Relaxed structures: amorphous C90B10 at 2.898 g/cm³

A learned potential made each cell by melting and quenching, and DFT then relaxed it at 0 K.

A cell of the glass, at a fixed density (10 B and 90 C atoms), relaxed in r2SCAN+rVV10:
100
Lattice="8.7994 0 0 0 8.7994 0 0 0 8.7994" pbc="T T T"
B 7.556 2.134 0.262
C 2.078 2.347 0.361
C 3.333 5.457 0.48
C 7.628 7.172 0.561
C 0.697 0.273 0.673
C 3.976 6.746 0.692
B 1.716 7.784 0.842
C 4.642 2.026 0.895
C 7.895 4.691 0.85
C 3.228 8.032 0.995
C 6.509 8.25 1.063
C 6.909 0.96 1.397
C 3.205 2.116 1.396
C 7.767 3.344 1.381
B 1.5 3.573 1.418
C 3.886 4.588 1.395
C 8.032 5.992 1.57
C 5.013 6.498 1.629
C 5.68 1.816 1.94
C 2.99 3.6 1.998
C 5.03 5.191 1.997
C 0.404 0.749 2.059
B 6.425 3.238 2.236
C 0.207 3.407 2.221
C 1.41 7.007 2.192
C 5.758 7.608 2.257
C 3.376 8.422 2.403
C 7.871 0.915 2.525
C 0.405 6.163 2.459
C 2.856 1.08 2.565
C 1.427 1.069 2.904
C 6.026 4.632 2.925
C 7.245 5.648 2.932
C 2.526 7.296 3.032
C 4.754 8.492 2.991
C 5.121 1.189 3.185
B 6.663 6.993 3.35
C 2.968 3.828 3.442
C 0.196 3.874 3.638
C 8.624 5.378 3.62
C 7.574 1.315 3.796
C 3.708 1.518 3.787
C 2.945 6.445 4.04
C 2.615 5.012 4.182
C 1.125 0.993 4.285
C 6.156 1.286 4.275
C 3.242 2.798 4.275
C 5.644 4.721 4.38
C 4.559 8.212 4.482
C 6.89 7.66 4.669
C 8.669 1.586 4.799
C 0.375 3.106 4.79
C 3.528 0.464 4.932
C 4.102 6.849 4.907
C 0.026 6.013 4.981
C 5.901 8.737 5.037
C 1.999 0.324 5.095
C 5.143 5.772 5.116
B 1.607 5.958 5.122
C 6.293 3.732 5.178
C 8.118 7.396 5.179
C 6.168 2.389 5.308
C 2.828 2.974 5.659
B 2.485 4.55 5.699
C 1.34 3.401 5.914
C 8.217 5.124 6.076
C 7.113 4.317 6.178
C 8.664 8.274 6.2
C 1.315 8.552 6.218
C 5.672 0.447 6.439
C 4.039 0.718 6.411
C 3.706 6.771 6.438
B 8.14 1.325 6.517
C 2.394 5.898 6.484
C 6.555 1.715 6.583
C 3.635 2.24 6.654
C 5.038 5.922 6.682
C 3.468 8.19 7.195
B 5.081 4.455 7.299
C 1.987 8.152 7.293
C 0.799 3.44 7.383
C 0.137 4.916 7.355
C 6.127 6.752 7.375
C 6.33 8.282 7.4
C 7.886 8.51 7.363
C 4.316 3.073 7.472
C 6.644 4.012 7.551
C 0.137 2.074 7.747
C 1.393 5.837 7.698
C 6.487 2.515 7.955
C 1.215 7.292 8.242
C 7.578 4.935 8.295
C 7.017 6.296 8.281
C 5.089 2.445 8.495
C 1.832 3.63 8.469
C 2.206 4.984 8.596
C 8.69 8.046 8.62
B 4.15 8.178 8.604
C 1.035 1.465 8.691
C 5.649 8.343 8.687

A cell of the glass, at a fixed density (10 B and 90 C atoms), relaxed in r2SCAN+rVV10:
100
Lattice="8.7994 0 0 0 8.7994 0 0 0 8.7994" pbc="T T T"
C 5.7 1.758 0.037
C 3.003 0.142 0.136
C 6.097 4.828 0.106
C 7.209 4.057 0.221
C 1.626 6.358 0.16
C 3.133 6.23 0.313
B 3.914 3.719 0.406
C 6.484 7.162 0.485
C 0.614 0.472 0.649
C 3.167 1.696 0.757
C 0.775 3.875 0.787
C 7.021 1.621 0.948
C 6.063 5.955 0.933
C 5.748 8.329 0.929
C 4.597 2.312 0.968
C 3.301 7.686 1.084
C 8.724 7.942 1.154
C 8.226 4.219 1.261
C 3.223 4.94 1.345
C 1.056 6.919 1.436
C 1.738 4.462 1.713
C 6.654 0.409 1.814
B 7.099 3.028 1.794
C 4.57 7.963 1.82
B 1.058 1.203 2.01
C 2.205 7.555 2.12
C 2.485 1.981 2.172
C 8.352 5.212 2.294
C 5.924 5.818 2.414
C 7.946 8.492 2.38
C 4.993 2.178 2.49
C 2.236 3.385 2.552
C 0.937 5.466 2.567
C 3.806 4.774 2.757
C 5.052 6.903 2.791
C 4.31 0.224 2.93
C 5.714 0.869 2.897
C 0.003 0.85 3.024
C 5.889 3.272 3.022
C 3.652 1.59 3.061
C 7.322 5.886 3.051
C 5.254 4.685 3.156
B 7.727 7.38 3.512
C 2.377 7.701 3.458
C 2.868 4.107 3.631
C 4.577 7.022 4.046
C 3.702 8.153 3.99
B 1.489 5.587 4.136
B 6.306 0.589 4.267
C 0.032 0.995 4.405
C 3.486 2.014 4.472
C 7.24 5.248 4.473
C 6.38 3.019 4.622
C 1.637 7.156 4.613
C 0.101 7.255 4.639
C 7.615 3.818 4.662
C 5.62 5.123 4.744
C 3.226 3.307 4.755
C 6.911 8.092 4.751
C 0.057 3.565 5.118
C 6.371 1.696 5.203
C 4.869 6.275 5.227
C 8.402 8.573 5.24
C 0.363 2.111 5.306
C 0.709 4.933 5.449
C 8.291 5.953 5.363
C 3.635 8.629 5.352
C 3.692 1.15 5.546
C 5.608 3.934 5.579
B 2.195 7.889 6.035
B 3.18 3.678 6.21
B 6.57 7.573 6.2
C 6.275 1.421 6.508
C 4.352 6.599 6.527
C 0.25 1.636 6.59
C 7.636 6.448 6.595
C 3.721 7.874 6.613
C 8.741 0.187 6.681
C 1.501 5.298 6.742
C 2.827 5.004 6.845
C 3.68 1.394 6.918
C 5.414 3.696 6.923
C 1.329 8.629 7.091
C 6.364 0.077 7.204
C 3.119 2.551 7.253
C 6.113 2.485 7.489
C 3.895 5.667 7.717
C 7.747 0.052 7.839
C 3.959 0.16 7.761
C 8.343 6.501 7.751
C 0.053 2.332 7.873
B 7.495 3.057 7.933
C 0.884 6.023 7.852
C 4.9 4.546 8.069
C 1.624 0.118 8.402
C 5.395 0.289 8.376
C 2.647 2.764 8.586
C 1.162 3.039 8.627
C 7.812 7.527 8.695
C 8.196 1.184 8.798

A cell of the glass, at a fixed density (10 B and 90 C atoms), relaxed in r2SCAN+rVV10:
100
Lattice="8.7994 0 0 0 8.7994 0 0 0 8.7994" pbc="T T T"
C 2.238 1.961 0.066
C 7.816 4.44 0.102
C 3.911 4.285 0.244
C 6.42 0.57 0.338
C 6.486 4.802 0.821
C 2.867 5.124 0.918
C 4.051 3.103 1.014
C 3.547 6.449 0.984
C 8.353 1.727 1.053
C 3.14 2.066 1.123
C 7.497 7.112 1.058
B 1.304 7.48 1.132
C 0.024 4.212 1.175
C 7.213 8.547 1.43
C 0.272 2.872 1.509
C 3.661 8.573 1.462
C 6.456 6.184 1.657
C 8.32 0.59 1.805
C 4.914 6.51 1.836
C 0.143 6.786 1.848
C 2.685 7.487 1.81
C 5.964 0.23 1.896
C 5.135 2.938 1.948
C 6.323 3.79 1.978
C 3.552 1.081 2.129
C 0.479 5.31 2.156
C 4.917 8.006 2.158
B 5.1 1.44 2.345
B 2.13 4.932 2.272
C 1.178 2.515 2.575
C 2.04 3.529 2.912
C 0.063 0.269 3.105
B 5.161 4.179 3.054
C 4.56 5.607 3.063
C 7.037 3.542 3.26
C 6.759 6.329 3.258
C 0.156 7.49 3.267
C 1.204 1.293 3.416
C 3.1 5.717 3.402
C 2.664 7.161 3.389
C 0.286 4.938 3.641
C 4.814 8.308 3.625
B 2.811 0.988 3.662
B 4.743 2.675 3.753
C 8.233 3.931 3.983
C 5.629 5.999 4.011
C 7.778 6.941 3.963
C 2.677 3.533 4.114
C 8.02 0.838 4.202
C 6.13 2.96 4.217
C 1.348 7.139 4.197
C 3.492 8.115 4.163
C 3.364 2.349 4.539
C 5.598 0.075 4.61
C 2.707 4.944 4.654
C 1.199 5.596 4.694
C 0.296 1.706 4.762
C 6.883 0.591 4.91
C 8.422 3.107 5.223
C 5.598 6.124 5.368
C 7.794 7.024 5.411
B 6.873 2.811 5.641
C 1.28 8.106 5.617
C 0.873 0.818 5.748
C 3.785 7.697 5.676
C 4.753 0.045 5.825
C 3.857 2.506 5.933
C 3.413 5.068 6.039
C 6.661 6.629 6.103
B 1.012 5.173 6.225
C 4.395 6.22 6.154
C 0.038 7.491 6.246
C 6.799 1.205 6.282
C 4.168 3.748 6.438
C 4.11 1.204 6.546
C 0.193 3.837 6.502
C 2.605 7.946 6.533
C 6.587 3.746 6.839
C 5.508 0.714 6.948
C 0.805 1.388 7.076
C 1.045 2.87 7.179
C 2.277 5.468 7.171
B 7.923 1.321 7.329
C 5.347 3.96 7.308
C 3.078 0.364 7.429
C 6.403 6.79 7.503
C 7.803 4.094 7.551
C 2.467 6.931 7.634
C 4.953 6.283 7.721
C 8.706 7.531 7.651
C 1.76 0.772 8.088
C 1.922 3.165 8.169
C 5.398 0.189 8.28
C 7.535 7.067 8.312
C 2.522 4.513 8.366
C 3.787 7.028 8.428
B 1.223 7.963 8.416
C 5.175 4.859 8.472
C 4.018 8.524 8.636
C 7.457 1.521 8.752

A cell of the glass, at a fixed density (10 B and 90 C atoms), relaxed in r2SCAN+rVV10:
100
Lattice="8.7994 0 0 0 8.7994 0 0 0 8.7994" pbc="T T T"
C 6.237 7.788 0.026
C 4.122 4.816 0.065
C 8.419 7.953 0.055
C 7.285 0.019 0.188
C 1.979 2.061 0.221
C 1.631 5.131 0.248
C 6.789 4.488 0.253
C 3.377 7.796 0.3
C 3.147 2.661 0.526
C 2.026 7.989 0.512
C 8.404 2.005 0.598
C 5.876 2.05 0.663
C 5.393 4.696 0.782
C 7.674 5.601 0.753
C 7.165 1.27 0.944
C 2.871 4.998 0.963
C 0.398 5.2 0.974
C 6.177 3.438 1.086
C 0.907 1.848 1.17
C 5.618 7.593 1.381
C 4.222 7.64 1.457
C 4.912 1.549 1.747
B 8.763 8.041 1.651
C 1.435 7.911 1.765
B 3.573 2.258 1.882
C 0.517 4.925 2.322
C 5.592 5.093 2.259
C 6.989 5.83 2.298
C 2.958 5.034 2.405
C 7.129 0.954 2.5
C 6.032 3.615 2.519
C 1.252 1.755 2.596
C 6.564 7.334 2.637
C 3.547 7.49 2.719
C 4.942 2.692 2.822
C 7.743 8.355 2.773
C 2.553 1.884 2.926
C 2.172 7.636 2.901
B 5.579 0.979 2.955
C 4.309 5.504 2.954
C 1.69 4.923 3.091
C 8.039 4.924 3.091
C 7.805 2.037 3.215
C 7.249 3.425 3.363
C 0.269 1.482 3.746
C 4.321 6.777 3.773
B 0.175 8.675 3.769
C 5.599 7.527 3.996
C 4.378 2.81 4.129
C 1.452 7.749 4.194
C 5.151 0.302 4.293
C 3.091 2.002 4.293
C 8.46 5.299 4.431
C 1.223 4.996 4.524
C 6.741 3.516 4.83
B 0.648 6.483 4.859
C 3.707 0.553 4.964
C 5.217 3.477 4.956
C 3.559 6.777 5.031
C 0.742 1.81 5.14
C 6.35 7.219 5.216
C 2.731 7.991 5.233
B 6.255 0.862 5.348
C 2.069 2.542 5.309
C 7.434 4.775 5.418
C 1.69 4.125 5.588
C 7.013 8.374 5.633
C 6.903 2.276 5.859
C 3.802 5.749 5.945
C 6.507 5.953 5.967
C 8.336 8.263 6.053
C 0.409 0.579 6.183
B 8.451 2.035 6.202
C 0.012 6.952 6.341
C 3.839 1.159 6.36
C 5.023 3.805 6.353
C 5.151 5.334 6.409
C 2.839 2.242 6.576
C 2.793 4.742 6.58
C 2.485 7.944 6.735
C 0.717 4.226 6.823
C 8.044 4.668 6.811
C 3.607 3.505 6.942
C 7.695 6.154 7.03
C 6.14 2.981 7.071
C 1.446 0.326 7.231
B 1.336 6.859 7.183
C 4.815 0.967 7.312
C 0.578 2.82 7.349
C 1.652 5.249 7.549
C 1.749 1.849 7.6
B 4.241 5.935 7.633
C 3.752 7.477 7.682
C 7.243 3.773 7.793
B 5.107 8.312 7.759
C 5.261 2.218 8.09
C 8.323 2.788 8.258
C 4.012 3.284 8.334
C 1.009 8.102 8.285
C 7.499 6.737 8.503

A cell of the glass, at a fixed density (10 B and 90 C atoms), relaxed in r2SCAN+rVV10:
100
Lattice="8.7994 0 0 0 8.7994 0 0 0 8.7994" pbc="T T T"
C 3.71 4.532 0.08
C 5.005 5.358 0.098
C 8.28 6.095 0.21
C 0.066 7.47 0.253
C 8.308 3.722 0.365
C 4.717 6.815 0.38
C 7.403 0.906 0.458
C 0.158 4.982 0.686
B 0.041 1.562 0.881
C 2.532 8.129 0.922
C 6.54 2.12 0.985
B 7.792 8.375 1.036
C 2.752 1.878 1.116
C 1.235 7.43 1.14
C 7.645 3.109 1.345
C 3.668 7.147 1.331
C 2.858 4.4 1.397
C 2.476 0.612 1.705
C 2.558 3.009 1.816
C 1.182 5.04 1.751
C 5.728 2.01 2.213
C 1.034 6.56 2.288
C 7.659 7.892 2.448
C 0.039 1.695 2.622
C 5.145 4.708 2.555
C 3.654 4.929 2.586
C 8.216 3.132 2.728
C 3.454 6.437 2.702
C 5.419 0.773 2.772
B 6.174 8.197 2.751
C 8.46 6.731 2.896
C 1.978 0.549 2.976
C 5.586 3.306 3.048
C 0.765 4.045 2.95
B 8.275 0.315 3.199
C 1.998 3.119 3.189
C 5.938 5.616 3.214
C 2.083 6.731 3.307
C 1.31 1.749 3.582
C 7.052 3.495 3.716
C 5.716 7.037 3.678
C 4.446 0.781 3.82
C 3.213 4.039 3.84
C 7.031 5.002 3.761
C 8.198 5.704 3.789
C 2.182 8.197 3.838
C 4.249 6.991 3.927
C 4.572 3.294 4.201
C 0.506 4.853 4.236
C 3.749 8.354 4.229
C 1.653 5.79 4.544
C 4.204 1.938 4.573
C 8.687 0.054 4.679
C 0.638 1.382 5.045
C 2.816 4.964 4.993
C 6.487 7.431 5.032
C 1.267 8.214 5.046
C 7.246 2.927 5.151
C 3.818 6.079 5.215
B 0.083 3.886 5.496
C 7.538 8.305 5.474
C 5.071 3.913 5.604
C 1.491 6.878 5.597
C 8.546 2.358 5.689
B 3.507 8.37 5.708
C 3.694 2.023 5.834
B 5.126 5.502 5.793
C 1.602 0.563 6.053
C 6.324 3.397 6.07
C 6.062 6.664 6.11
C 2.993 7.019 6.097
C 3.14 0.84 6.386
C 3.947 3.337 6.53
C 2.778 4.346 6.472
C 0.192 4.218 6.979
C 0.916 6.748 6.984
C 7.593 8.312 7.026
C 1.602 3.668 7.145
C 8.297 1.986 7.259
B 8.727 5.633 7.347
C 6.558 7.21 7.429
C 2.444 6.837 7.529
C 1.18 0.242 7.558
C 6.512 3.609 7.576
C 0.203 7.943 7.591
C 7.273 0.892 7.676
C 5.841 1.224 7.694
B 2.95 5.328 7.743
C 3.45 0.631 7.847
C 8.007 3.39 7.768
C 4.903 0.245 7.941
C 1.801 2.536 7.884
C 7.225 5.972 7.986
C 0.713 1.593 8.141
B 4.174 3.103 8.175
C 6.131 4.971 8.15
C 5.327 7.705 8.235
C 2.478 8.34 8.217
C 5.69 2.555 8.335
C 3.083 2 8.48
